Relaxed structures from a DFT study of a Si dangling bond (backed by three Si) near the interface of HfO2/SiO2 on Si(001)

They can include metastable forms and reference structures, such as a clean host or a free molecule. Learned potentials proposed many of the starting structures, and made any amorphous part.

A reaction's end (H5Hf33O130Si122, charge +1), relaxed in r2SCAN:
290
Lattice="10.8885 0 0 0 10.8885 0 1.0762 -0.3654 37.9438" pbc="T T T"
O 2.859 2.732 0.12
O 8.323 8.113 0.178
Si 4.038 3.856 0.27
Si 9.465 9.27 0.25
Si 1.596 1.736 0.399
Si 2.009 7.05 0.362
Si 4.108 9.387 0.4
Si 7.205 6.972 0.48
Si 7.516 1.8 0.551
Si 9.187 3.58 0.586
Si 0.247 8.148 1.528
Si 2.83 0.053 1.595
Si 5.679 2.781 1.636
Si 8.488 0.021 1.699
Si 3.034 5.464 1.705
Si 5.637 8.196 1.727
Si 0.106 2.766 1.837
Si 8.314 5.385 1.78
Si 4.276 1.378 2.959
Si 9.79 6.794 2.983
Si 1.535 9.532 2.983
Si 7.039 9.573 3.032
Si 6.932 4.103 3.142
Si 1.566 4.158 3.056
Si 4.348 6.804 3.114
Si 9.789 1.296 3.179
Si 5.634 0.027 4.37
Si 2.934 2.738 4.362
Si 8.354 2.707 4.426
Si 0.219 5.49 4.427
Si 2.917 8.19 4.372
Si 8.409 8.166 4.355
Si 5.651 5.466 4.52
Si 0.262 10.837 4.479
Si 1.612 1.371 5.776
Si 6.986 1.363 5.769
Si 4.257 4.08 5.789
Si 9.738 4.091 5.763
Si 1.573 6.845 5.771
Si 7.064 6.835 5.792
Si 4.29 9.542 5.751
Si 9.74 9.497 5.783
Si 8.367 -0.003 7.101
Si 0.219 2.727 7.12
Si 5.641 2.728 7.129
Si 2.916 5.471 7.123
Si 5.667 8.189 7.126
Si 2.956 0.016 7.15
Si 8.398 5.449 7.153
Si 0.21 8.159 7.154
Si 4.319 1.376 8.518
Si 9.723 1.358 8.467
Si 1.568 4.113 8.48
Si 7.003 4.081 8.49
Si 4.299 6.808 8.483
Si 9.75 6.805 8.53
Si 1.575 9.526 8.493
Si 7.033 9.546 8.492
Si 11.063 -0.022 9.826
Si 8.352 2.703 9.842
Si 2.956 2.781 9.83
Si 5.697 0.017 9.863
Si 5.651 5.445 9.855
Si 11.108 5.441 9.877
Si 2.955 8.176 9.853
Si 8.373 8.18 9.869
Si 1.568 1.377 11.077
Si 9.694 4.078 11.183
Si 1.591 6.816 11.219
Si 6.991 6.822 11.213
Si 4.356 9.53 11.201
Si 7.033 1.35 11.278
Si 4.315 4.105 11.266
Si 9.714 9.533 11.265
Si 2.972 0.081 12.411
Si 11.064 2.652 12.436
Si 8.356 5.471 12.549
Si 5.675 2.719 12.64
Si 2.966 5.509 12.614
Si 5.679 8.173 12.64
Si 11.118 8.171 12.583
Si 8.334 -0.045 12.695
Si 1.528 4.034 13.723
Si 1.676 9.601 13.763
Si 4.285 1.315 13.939
Si 9.794 1.31 13.935
Si 9.74 6.808 13.933
Si 7.019 4.129 13.977
Si 4.257 6.906 14.069
Si 7.012 9.472 14.159
Si 2.623 2.51 15.077
Si 8.725 2.988 15.133
Si 10.935 5.176 15.085
Si 0.566 0.175 15.187
Si 3.285 8.766 15.244
Si 5.105 10.396 15.24
Si 5.87 5.74 15.303
Si 8.243 7.828 15.461
O 1.574 1.382 15.642
O 9.829 4.079 15.7
O 7.063 6.746 15.788
H 0.822 5.796 16.183
O 3.055 3.33 16.42
O 8.094 2.26 16.488
O 11.196 10.239 16.592
H 5.391 -0.051 16.652
O 5.178 5.298 16.718
O 2.504 8.658 16.72
O 8.912 8.081 16.955
Si 1.281 9.347 17.558
Si 7.871 2.794 17.972
Si 2.584 3.364 17.962
O 9.992 5.875 18.009
O 6.43 3.474 18.1
O 1.051 3.939 18.094
Si 5.286 4.65 18.172
Si 9.782 7.482 18.195
O 11.23 8.204 18.224
H 6.74 0.865 18.252
O 2.713 1.877 18.565
O 9.224 3.408 18.571
O 3.795 4.223 18.66
Si 10.511 4.485 18.679
O 1.936 10.25 18.735
O 7.413 1.312 18.798
O 5.928 5.608 19.303
Si 2.088 0.76 19.541
O 9 7.742 19.623
O 0.605 1.334 19.913
O 6.684 10.049 19.959
O 10.728 4.746 20.24
Si 7.56 0.464 20.326
O 9.16 0.36 20.363
Si 6.386 5.202 20.816
O 2.959 0.586 20.884
Si 10.423 1.093 21.069
O 7.83 4.533 21.053
Si 9.194 8.003 21.218
Hf 5.972 8.774 21.332
O 5.277 4.17 21.433
O 6.389 6.673 21.518
O 7.067 1.246 21.606
O 10.353 8.984 21.568
O 3.237 5.766 21.657
O 4.12 8.233 21.826
O 10.031 2.454 21.911
Hf 9.711 4.494 21.857
O 7.855 8.598 22.041
O 9.31 6.6 22.076
O 1.527 7.705 22.143
O 2.85 3.15 22.17
Si 3.879 4.379 22.192
O 11.016 0.298 22.341
Si 2.993 7.196 22.358
O 5.411 10.276 22.569
Hf 3.141 1.055 22.806
O 11.292 4.841 23.149
Hf 0.681 9.244 23.123
O 2.575 9.963 23.276
Hf 7.586 6.672 23.356
Hf 6.574 0.862 23.556
O 4.909 1.969 23.577
O 1.571 1.829 23.729
O 3.833 4.621 23.846
O 6.47 5.038 23.803
O 8.858 4.886 23.948
Hf 10.424 1.551 23.99
O 8.39 1.991 23.98
O 3.345 7.235 24.028
O 5.871 7.653 24.011
Hf 4.42 9.224 24.137
Hf 1.838 3.845 24.181
O 11.462 7.841 24.656
O 10.628 10.606 24.733
Hf 10.429 6.048 24.752
O 8.738 7.479 24.794
O 6.206 10.175 24.894
O 3.704 0.355 25.037
Hf 7.489 3.627 25.006
Hf 5.034 5.945 24.974
O 10.991 3.096 25.26
O 6.577 1.687 25.538
O 1.382 5.496 25.471
Hf 4.537 2.215 25.734
O 2.712 3.02 25.893
O 5.579 4.028 25.902
Hf 2.155 7.333 26.015
O 3.714 8.793 26.027
O 6.701 6.283 26.3
O 3.761 6.043 26.497
O 8.589 9.787 26.522
O 9.788 6.008 26.616
Hf 6.801 -0.238 26.776
O 1.445 0.788 26.834
Hf 8.293 7.605 26.797
Hf 10.509 10.428 26.799
O 7.989 3.771 26.891
O 1.275 9.132 26.864
Hf 3.003 10.487 26.911
O 9.911 1.465 27.015
Hf 0.932 2.727 27.171
O 4.687 0.891 27.339
O 6.49 8.816 27.552
Hf 6.507 4.93 27.885
O 9.965 7.965 28.019
O 1.951 6.922 28.067
O 7.26 1.147 28.185
O 10.381 3.926 28.197
O 2.24 3.803 28.312
Hf 8.87 2.506 28.376
O 4.907 3.668 28.419
Hf 3.375 5.483 28.492
O 8.013 6.193 28.539
Hf 9.946 5.864 28.763
O 5.223 6.392 28.837
O 2.76 9.744 28.863
O 10.615 10.35 28.869
Hf 0.829 8.524 28.981
Hf 5.596 1.896 29.208
O 0.919 1.881 29.328
O 7.297 3.489 29.392
Hf 5.76 8.334 29.392
O 5.409 10.495 29.644
O 3.724 1.522 29.882
O 11.07 6.944 30.104
Hf 2.349 2.981 30.201
O 9.275 1.896 30.262
O 2.909 5.118 30.372
O 7.375 8.209 30.365
Hf 3.608 10.379 30.519
Hf 10.895 0.503 30.586
O 9.533 4.686 30.729
O 4.395 8.484 30.878
O 0.906 9.374 30.881
O 5.843 2.522 31.226
Hf 7.923 3.262 31.396
O 1.937 0.875 31.59
O 1.045 3.703 31.642
Si 7.705 8.412 31.936
Si 10.569 4.52 31.952
O 3.493 3.389 32.065
O 7.062 4.942 32.066
Hf 11.159 7.882 32.147
O 2.39 7.223 32.249
O 9.167 7.85 32.191
O 9.872 0.108 32.267
O 7.457 9.962 32.298
Si 4.824 2.609 32.507
Hf 2.511 5.197 32.461
O 7.796 1.716 32.611
O 11.23 5.828 32.617
O 3.195 9.848 32.682
O 6.492 7.601 32.751
Si 8.398 0.257 32.914
O 4.254 1.119 32.856
O 4.714 5.955 32.936
Si 2.736 0.487 32.982
O 9.744 3.606 33.048
Hf 4.046 7.964 32.961
Si 6.365 5.948 33.089
O 5.435 3.32 33.838
O 11.185 8.734 33.928
O 1.914 0.789 34.3
O 2.428 5.209 34.416
O 8.251 0.075 34.534
O 7.175 5.843 34.499
Si 9.97 3.447 34.715
O 3.402 7.626 34.809
O 11.496 2.892 35.048
O 8.772 2.519 35.236
O 9.245 7.475 35.229
O 3.477 2.547 35.309
O 9.628 4.923 35.264
Si 1.944 1.966 35.431
Si 5.104 2.802 35.369
Si 2.428 6.461 35.44
Si 10.741 8.147 35.359
O 6.187 1.573 35.511
Si 8.475 6.067 35.465
Si 7.801 1.249 35.55
O 11.809 6.987 35.718
O 5.433 3.811 36.608
O 10.798 9.231 36.597
O 1.854 1.277 36.894
O 2.858 5.892 36.899
O 8.154 0.789 37.047
O 7.857 5.996 36.964
H 5.835 9.594 37.134
H 10.747 3.636 37.199
O 4.103 7.886 37.866

A reaction's end (H5Hf33O130Si122, charge +1), relaxed in r2SCAN:
290
Lattice="10.8885 0 0 0 10.8885 0 1.0762 -0.3654 37.9438" pbc="T T T"
O 2.846 2.748 0.143
O 8.306 8.133 0.195
Si 9.457 9.282 0.237
Si 4.029 3.869 0.262
Si 1.999 7.058 0.348
Si 1.583 1.749 0.396
Si 4.096 9.403 0.391
Si 7.509 1.812 0.539
Si 7.192 6.985 0.472
Si 9.178 3.596 0.578
Si 0.236 8.158 1.517
Si 2.818 0.066 1.59
Si 5.671 2.794 1.629
Si 8.481 0.036 1.69
Si 3.025 5.478 1.7
Si 5.624 8.212 1.721
Si 0.092 2.781 1.835
Si 8.301 5.398 1.775
Si 4.263 1.393 2.95
Si 1.555 4.175 3.047
Si 9.777 6.809 2.972
Si 1.52 9.545 2.973
Si 7.027 9.593 3.021
Si 6.918 4.118 3.136
Si 4.333 6.822 3.107
Si 9.774 1.312 3.173
Si 8.394 8.183 4.343
Si 5.62 0.047 4.362
Si 8.338 2.723 4.421
Si 2.921 2.753 4.352
Si 0.204 5.506 4.419
Si 2.899 8.205 4.366
Si 0.247 -0.038 4.47
Si 5.635 5.482 4.512
Si 4.276 9.559 5.738
Si 1.597 1.387 5.763
Si 6.966 1.388 5.765
Si 4.238 4.098 5.78
Si 9.724 4.107 5.753
Si 1.553 6.862 5.764
Si 7.047 6.853 5.779
Si 9.721 9.516 5.771
Si 2.942 0.033 7.134
Si 8.344 0.014 7.088
Si 0.204 2.742 7.11
Si 5.624 2.759 7.13
Si 2.894 5.486 7.114
Si 8.38 5.468 7.141
Si 5.649 8.205 7.115
Si 11.073 8.177 7.148
Si 9.701 1.373 8.447
Si 4.301 1.392 8.501
Si 1.55 4.127 8.474
Si 6.994 4.114 8.493
Si 4.283 6.821 8.469
Si 9.727 6.816 8.523
Si 1.562 9.543 8.473
Si 7.015 9.56 8.481
Si 5.683 0.037 9.848
Si 11.042 -0.009 9.795
Si 8.342 2.724 9.836
Si 2.944 2.795 9.818
Si 2.933 8.182 9.834
Si 5.637 5.486 9.868
Si 11.081 5.451 9.872
Si 8.347 8.196 9.869
Si 1.513 1.416 11.043
Si 9.65 4.118 11.192
Si 1.569 6.825 11.204
Si 6.969 6.869 11.247
Si 9.709 9.543 11.236
Si 4.309 9.57 11.163
Si 7.017 1.373 11.263
Si 4.308 4.115 11.252
Si 2.897 0.095 12.358
Si 11.035 2.682 12.431
Si 5.683 2.752 12.636
Si 2.945 5.503 12.584
Si 8.307 5.478 12.59
Si 11.087 8.169 12.566
Si 8.352 -0.01 12.655
Si 5.6 8.266 12.694
Si 1.546 4.016 13.713
Si 1.65 9.591 13.73
Si 4.277 1.302 13.856
Si 9.8 1.319 13.926
Si 9.753 6.782 13.935
Si 7.019 4.105 14.047
Si 4.237 6.858 14.054
Si 7.151 9.488 14.175
Si 5.051 10.207 14.812
Si 2.628 2.483 15.082
Si 10.962 5.152 15.088
Si 0.556 0.157 15.175
Si 8.736 2.943 15.206
Si 3.217 8.674 15.199
Si 5.854 5.742 15.33
Si 8.288 7.793 15.488
O 1.57 1.362 15.611
O 9.851 4.066 15.677
O 7.042 6.783 15.75
H 0.854 5.798 16.165
O 3.073 3.297 16.407
O 8.185 2.16 16.525
O 11.192 10.223 16.57
O 5.107 5.411 16.733
O 2.504 8.672 16.688
O 8.931 8.067 16.966
H 4.694 0.403 17.469
Si 1.284 9.357 17.559
H 5.366 0.132 17.65
O 6.488 3.552 17.858
Si 7.863 2.708 18.023
Si 2.599 3.363 17.966
O 10.048 5.891 17.985
O 1.077 3.961 18.065
Si 5.324 4.641 18.137
Si 9.807 7.476 18.22
O 11.247 8.217 18.224
O 9.235 3.456 18.495
O 2.686 1.876 18.562
O 3.836 4.193 18.634
Si 10.514 4.476 18.661
O 1.964 10.26 18.703
O 7.429 1.505 18.981
O 5.961 5.562 19.297
Si 2.073 0.759 19.549
O 9.019 7.727 19.632
O 0.575 1.288 19.898
O 6.671 10.07 19.985
O 10.74 4.733 20.223
Si 7.537 0.542 20.269
O 9.138 0.269 20.419
Si 6.401 5.19 20.819
O 2.946 0.58 20.883
Si 10.391 1.04 21.063
O 7.845 4.528 21.071
Si 9.21 7.995 21.232
Hf 6.003 8.807 21.336
O 5.293 4.159 21.439
O 6.401 6.668 21.505
O 10.387 8.958 21.564
O 7.092 1.205 21.66
O 3.261 5.757 21.661
Hf 9.727 4.468 21.844
O 10.032 2.424 21.9
O 4.148 8.231 21.852
O 9.332 6.584 22.079
O 1.554 7.695 22.149
O 7.875 8.581 22.056
O 2.864 3.141 22.168
Si 3.897 4.367 22.198
O 11.036 0.282 22.341
Si 3.021 7.188 22.363
O 5.388 10.289 22.585
Hf 3.161 1.039 22.807
O 11.302 4.819 23.145
Hf 0.699 9.234 23.123
Hf 7.593 6.65 23.34
O 2.587 9.955 23.287
Hf 6.585 0.854 23.553
O 4.914 1.97 23.592
O 1.593 1.815 23.733
O 6.478 5.021 23.814
O 3.845 4.608 23.852
O 8.868 4.869 23.945
Hf 10.438 1.54 23.969
O 8.413 1.988 24.009
O 3.357 7.218 24.038
O 5.886 7.632 24.023
Hf 4.437 9.204 24.137
Hf 1.852 3.831 24.179
Hf 10.437 6.035 24.74
O 11.469 7.829 24.657
O 10.64 10.601 24.735
O 8.741 7.46 24.79
O 6.221 10.153 24.9
O 3.717 0.344 25.05
Hf 7.507 3.614 25.012
Hf 5.046 5.934 24.98
O 11.003 3.08 25.258
O 1.387 5.484 25.468
O 6.587 1.678 25.555
Hf 4.548 2.209 25.731
O 2.721 3.014 25.9
O 5.592 4.021 25.921
Hf 2.161 7.321 26.011
O 3.719 8.779 26.033
O 6.703 6.28 26.315
O 3.766 6.031 26.504
O 8.602 9.774 26.523
O 9.794 5.997 26.61
Hf 6.819 -0.243 26.768
O 1.454 0.78 26.846
Hf 8.301 7.594 26.787
Hf 10.521 10.424 26.791
O 7.999 3.764 26.903
O 1.282 9.123 26.866
Hf 3.017 10.48 26.905
O 9.922 1.458 27.028
Hf 0.938 2.719 27.16
O 4.691 0.889 27.351
O 6.498 8.815 27.558
Hf 6.51 4.922 27.887
O 9.975 7.95 28.018
O 1.947 6.907 28.068
O 7.267 1.136 28.196
O 10.389 3.917 28.203
O 2.242 3.793 28.318
Hf 8.876 2.499 28.376
O 4.906 3.666 28.438
Hf 3.379 5.473 28.489
O 8.023 6.179 28.544
Hf 9.954 5.858 28.751
O 5.225 6.388 28.845
O 2.77 9.726 28.862
O 10.619 10.338 28.872
Hf 0.836 8.517 28.974
Hf 5.596 1.884 29.203
O 0.921 1.87 29.343
O 7.297 3.476 29.399
Hf 5.763 8.329 29.387
O 5.406 10.486 29.655
O 3.726 1.512 29.896
O 11.069 6.942 30.112
Hf 2.352 2.973 30.2
O 9.276 1.888 30.272
O 2.905 5.116 30.377
O 7.378 8.206 30.367
Hf 3.603 10.367 30.516
Hf 10.895 0.495 30.582
O 9.532 4.674 30.736
O 4.399 8.474 30.886
O 0.922 9.368 30.881
O 5.847 2.508 31.234
Hf 7.924 3.251 31.389
O 1.939 0.867 31.601
O 1.049 3.697 31.649
Si 7.705 8.41 31.935
Si 10.572 4.514 31.953
O 3.496 3.386 32.069
O 7.066 4.933 32.071
Hf 11.159 7.874 32.13
O 9.167 7.849 32.202
O 9.876 0.096 32.273
O 2.389 7.219 32.254
O 7.454 9.958 32.306
Si 4.826 2.604 32.506
Hf 2.509 5.192 32.451
O 7.804 1.715 32.627
O 11.229 5.823 32.62
O 3.204 9.844 32.695
O 6.494 7.596 32.753
Si 8.402 0.252 32.913
O 4.254 1.123 32.887
O 4.716 5.949 32.94
Si 2.74 0.482 32.988
Hf 4.05 7.96 32.95
O 9.751 3.602 33.059
Si 6.366 5.943 33.084
O 5.434 3.322 33.84
O 11.193 8.725 33.924
O 1.916 0.784 34.31
O 2.424 5.204 34.417
O 8.253 0.071 34.54
O 7.175 5.84 34.501
Si 9.97 3.447 34.716
O 3.406 7.625 34.813
O 11.495 2.892 35.064
O 9.248 7.474 35.239
O 3.476 2.546 35.33
O 8.777 2.52 35.254
O 9.627 4.92 35.279
Si 10.746 8.144 35.349
Si 1.943 1.967 35.428
Si 5.102 2.804 35.363
Si 2.43 6.461 35.428
Si 7.8 1.25 35.544
O 6.187 1.577 35.521
Si 8.474 6.066 35.458
O 11.814 6.991 35.736
O 5.428 3.814 36.608
O 10.792 9.234 36.59
O 1.846 1.282 36.9
O 2.861 5.891 36.897
O 8.145 0.788 37.048
O 7.851 6.004 36.963
H 5.823 9.611 37.128
H 10.753 3.662 37.202
O 4.089 7.902 37.869

A reaction's end (H5Hf33O130Si122, charge +1), relaxed in r2SCAN:
290
Lattice="10.8885 0 0 0 10.8885 0 1.0762 -0.3654 37.9438" pbc="T T T"
O 2.86 2.731 0.106
O 8.325 8.11 0.174
Si 4.035 3.86 0.271
Si 9.463 9.272 0.26
Si 1.595 1.739 0.396
Si 2.006 7.05 0.365
Si 4.107 9.385 0.397
Si 7.206 6.973 0.487
Si 7.515 1.803 0.551
Si 9.187 3.581 0.585
Si 0.247 8.15 1.531
Si 2.83 0.052 1.589
Si 5.678 2.783 1.634
Si 8.484 0.023 1.701
Si 3.032 5.464 1.706
Si 5.636 8.197 1.727
Si 0.107 2.768 1.834
Si 8.315 5.385 1.782
Si 4.276 1.377 2.956
Si 9.791 6.793 2.984
Si 1.538 9.533 2.983
Si 7.038 9.573 3.033
Si 6.933 4.102 3.142
Si 1.566 4.157 3.056
Si 4.349 6.803 3.113
Si 9.791 1.296 3.177
Si 5.633 0.027 4.368
Si 2.935 2.736 4.359
Si 8.356 2.705 4.425
Si 0.221 5.489 4.427
Si 2.92 8.189 4.371
Si 8.41 8.165 4.354
Si 5.653 5.465 4.519
Si 0.264 10.837 4.477
Si 4.293 9.54 5.75
Si 1.615 1.37 5.774
Si 6.989 1.36 5.767
Si 4.259 4.077 5.787
Si 9.741 4.088 5.762
Si 1.577 6.843 5.769
Si 7.066 6.834 5.79
Si 9.743 9.496 5.78
Si 2.959 0.014 7.147
Si 8.37 -0.007 7.1
Si 0.222 2.724 7.119
Si 5.644 2.726 7.125
Si 2.919 5.468 7.121
Si 0.213 8.156 7.15
Si 5.67 8.187 7.124
Si 8.401 5.446 7.15
Si 4.324 1.374 8.512
Si 9.727 1.355 8.464
Si 1.572 4.11 8.48
Si 7.008 4.078 8.485
Si 4.303 6.804 8.48
Si 9.754 6.802 8.525
Si 1.579 9.523 8.488
Si 7.037 9.542 8.492
Si 11.067 -0.027 9.82
Si 8.357 2.701 9.839
Si 2.965 2.778 9.826
Si 2.959 8.174 9.847
Si 5.703 0.018 9.859
Si 5.657 5.439 9.851
Si 11.109 5.437 9.874
Si 8.378 8.172 9.867
Si 1.575 1.372 11.067
Si 9.695 4.075 11.184
Si 1.595 6.813 11.211
Si 7 6.809 11.212
Si 4.363 9.528 11.191
Si 7.038 1.352 11.277
Si 4.326 4.097 11.264
Si 9.718 9.528 11.258
Si 2.979 0.077 12.4
Si 11.072 2.648 12.425
Si 5.689 2.721 12.649
Si 2.973 5.505 12.6
Si 8.353 5.453 12.563
Si 5.689 8.169 12.624
Si 11.121 8.165 12.575
Si 8.343 -0.045 12.686
Si 1.538 4.029 13.709
Si 1.682 9.596 13.747
Si 4.294 1.306 13.931
Si 9.802 1.312 13.922
Si 9.747 6.799 13.928
Si 7.029 4.112 14.018
Si 4.268 6.901 14.046
Si 7.018 9.471 14.142
Si 2.634 2.506 15.062
Si 10.946 5.165 15.075
Si 0.575 0.174 15.166
Si 8.742 2.957 15.174
Si 3.296 8.758 15.215
Si 5.109 10.384 15.229
Si 5.869 5.75 15.307
Si 8.25 7.833 15.444
O 1.583 1.38 15.625
O 9.853 4.067 15.698
O 7.066 6.761 15.783
H 0.842 5.794 16.163
O 3.064 3.328 16.404
O 8.172 2.175 16.505
H 5.384 -0.085 16.642
O 11.214 10.24 16.575
O 5.141 5.371 16.721
O 2.522 8.65 16.696
O 8.911 8.107 16.945
Si 1.304 9.347 17.531
Si 2.586 3.374 17.944
O 6.441 3.477 17.937
Si 7.855 2.7 17.992
O 10.011 5.9 17.989
O 1.054 3.951 18.07
Si 5.306 4.619 18.126
Si 9.801 7.499 18.167
O 11.248 8.217 18.209
O 9.204 3.453 18.518
O 2.689 1.888 18.56
O 3.812 4.208 18.643
Si 10.491 4.48 18.629
O 1.969 10.243 18.712
O 7.47 1.435 18.942
H 6.602 9.885 19.024
O 5.964 5.534 19.294
Si 2.08 0.754 19.515
O 9.021 7.779 19.6
O 0.579 1.283 19.89
O 6.685 10.057 19.973
O 10.726 4.732 20.203
Si 7.596 0.614 20.297
O 9.154 0.271 20.49
Si 6.397 5.158 20.807
O 2.94 0.593 20.874
Si 10.439 1.05 21.081
O 7.836 4.5 21.104
Si 9.223 8.011 21.194
O 5.276 4.155 21.451
O 6.407 6.642 21.49
O 4.048 8.165 21.622
Hf 5.908 8.69 21.553
O 10.383 8.98 21.582
O 7.019 1.157 21.66
O 3.195 5.732 21.674
Hf 9.744 4.477 21.822
O 10.051 2.426 21.914
O 9.342 6.588 22.038
O 7.889 8.582 22.019
O 2.857 3.13 22.189
Si 3.878 4.366 22.199
O 1.492 7.669 22.203
Si 2.972 7.184 22.336
O 11.083 0.295 22.356
O 5.28 10.31 22.618
Hf 3.155 1.043 22.781
O 11.3 4.818 23.153
Hf 0.677 9.244 23.15
Hf 7.643 6.665 23.308
O 2.585 9.947 23.302
Hf 6.558 0.856 23.599
O 4.895 1.973 23.623
O 1.6 1.811 23.762
O 6.475 5.08 23.796
O 5.869 7.76 23.785
O 3.838 4.629 23.852
O 8.867 4.895 23.944
Hf 10.437 1.556 23.981
O 8.387 1.992 23.986
O 3.386 7.281 24.005
Hf 1.849 3.83 24.186
Hf 4.375 9.299 24.253
Hf 10.444 6.045 24.749
O 11.461 7.849 24.699
O 10.623 10.614 24.742
O 8.738 7.49 24.772
Hf 5.033 5.989 24.932
O 6.217 10.172 24.927
Hf 7.494 3.641 24.982
O 3.715 0.333 25.104
O 10.995 3.093 25.262
O 1.391 5.497 25.471
O 6.579 1.7 25.567
Hf 4.541 2.242 25.767
O 2.714 3.029 25.914
O 5.586 4.063 25.876
Hf 2.149 7.33 26.042
O 3.72 8.781 26.113
O 6.666 6.357 26.257
O 3.77 6.042 26.474
O 8.593 9.805 26.529
O 9.79 6.029 26.607
Hf 6.811 -0.217 26.81
Hf 8.299 7.628 26.78
Hf 10.513 10.448 26.811
O 1.448 0.8 26.857
O 7.99 3.803 26.867
O 1.28 9.148 26.893
O 9.912 1.482 27.036
Hf 2.998 10.5 26.98
Hf 0.925 2.739 27.182
O 4.696 0.91 27.37
O 6.504 8.833 27.569
Hf 6.493 4.957 27.835
O 9.963 7.976 28.023
O 1.952 6.925 28.076
O 7.269 1.17 28.206
O 10.378 3.954 28.195
O 2.234 3.809 28.322
Hf 8.866 2.541 28.381
O 4.905 3.674 28.366
Hf 3.375 5.482 28.489
O 7.996 6.219 28.499
Hf 9.93 5.886 28.764
O 5.22 6.399 28.823
O 2.744 9.762 28.919
O 10.603 10.361 28.877
Hf 11.704 8.538 29.003
Hf 5.595 1.928 29.204
O 0.907 1.894 29.332
O 7.282 3.525 29.379
Hf 5.766 8.33 29.399
O 5.425 10.502 29.645
O 3.728 1.54 29.884
O 11.061 6.949 30.107
Hf 2.338 2.985 30.211
O 9.266 1.928 30.262
O 2.933 5.116 30.372
O 7.374 8.189 30.38
Hf 3.646 10.4 30.546
Hf 10.883 0.516 30.596
O 9.514 4.713 30.723
O 4.409 8.495 30.888
O 11.742 9.385 30.9
O 5.822 2.565 31.218
Hf 7.905 3.286 31.395
O 1.927 0.887 31.588
O 1.028 3.727 31.628
Si 10.55 4.539 31.947
Si 7.692 8.419 31.951
O 3.464 3.389 32.085
O 7.055 4.966 32.069
O 2.38 7.234 32.245
O 9.153 7.858 32.216
Hf 11.142 7.893 32.169
O 9.852 0.139 32.27
O 7.444 9.975 32.284
Si 4.81 2.622 32.507
Hf 2.494 5.209 32.463
O 7.764 1.73 32.595
O 11.215 5.838 32.623
O 3.185 9.856 32.683
O 4.251 1.117 32.825
O 6.477 7.618 32.772
Si 8.373 0.276 32.908
O 4.704 5.964 32.941
Si 2.725 0.496 32.981
O 9.727 3.615 33.036
Hf 4.036 7.969 32.972
Si 6.354 5.961 33.101
O 5.426 3.325 33.837
O 11.177 8.749 33.941
O 1.909 0.797 34.299
O 2.417 5.219 34.413
O 8.224 0.088 34.525
O 7.164 5.85 34.508
Si 9.957 3.454 34.708
O 3.387 7.633 34.812
O 11.485 2.897 35.035
O 8.758 2.527 35.223
O 9.236 7.483 35.233
O 3.466 2.558 35.299
O 9.62 4.931 35.254
Si 1.935 1.977 35.43
Si 5.093 2.814 35.372
Si 2.416 6.466 35.446
Si 10.73 8.156 35.372
O 6.173 1.582 35.513
Si 8.468 6.074 35.471
Si 7.787 1.258 35.552
O 11.796 6.99 35.718
O 5.424 3.824 36.605
O 10.795 9.238 36.605
O 1.848 1.287 36.89
O 2.848 5.893 36.9
O 8.153 0.796 37.041
O 7.856 5.995 36.97
H 5.834 9.587 37.127
H 10.74 3.635 37.194
O 4.103 7.881 37.86
